Relaxed structures: Li2Mg3As2Se

One point defect at a time was put into Li2Mg3As2Se: Mg vacancy (6-fold site); As vacancy; Se vacancy. The perfect cell has 32 atoms. Its lattice was held, and the atoms relaxed.

A neutral Mg vacancy (6-fold site) in Li2Mg3As2Se (P4/mmm), 32-atom cell, relaxed in PBEsol (VASP):
{"group": "I4/mmm", "cell": {"a": 7.734, "c": 19.717}, "sites": [["As", "4e", 0, 0, 0.1686], ["As", "4e", 0, 0, 0.3458], ["As", "8g", 0, 0.5, 0.1533], ["Li", "16n", 0, 0.2558, 0.2534], ["Mg", "2b", 0, 0, 0.5], ["Mg", "4c", 0, 0.5, 0], ["Mg", "16m", 0.241, 0.241, 0.127], ["Se", "8h", 0.2451, 0.2451, 0.5]]}

A neutral As vacancy in Li2Mg3As2Se (P4/mmm), 32-atom cell, relaxed in PBEsol (VASP):
{"group": "I4mm", "cell": {"a": 7.734, "c": 19.717}, "sites": [["As", "2a", 0, 0, 0.4091], ["As", "2a", 0, 0, 0.5969], ["As", "2a", 0, 0, 0.9184], ["As", "4b", 0, 0.5, 0.0946], ["As", "4b", 0, 0.5, 0.3981], ["Li", "8d", 0, 0.2504, 0.4971], ["Li", "8d", 0, 0.2669, 0.9959], ["Mg", "2a", 0, 0, 0.276], ["Mg", "2a", 0, 0, 0.7386], ["Mg", "4b", 0, 0.5, 0.2569], ["Mg", "8c", 0.2372, 0.2372, 0.6179], ["Mg", "8c", 0.2465, 0.2465, 0.8818], ["Se", "8c", 0.2466, 0.2466, 0.2486]]}

A neutral Se vacancy in Li2Mg3As2Se (P4/mmm), 32-atom cell, relaxed in PBEsol (VASP):
{"group": "I4/mmm", "cell": {"a": 7.734, "c": 19.717}, "sites": [["As", "16m", 0.2476, 0.2476, 0.3482], ["Li", "16n", 0, 0.2483, 0.252], ["Mg", "4e", 0, 0, 0.1302], ["Mg", "4e", 0, 0, 0.3826], ["Mg", "8g", 0, 0.5, 0.1306], ["Mg", "8h", 0.2498, 0.2498, 0], ["Se", "2a", 0, 0, 0], ["Se", "4c", 0, 0.5, 0]]}
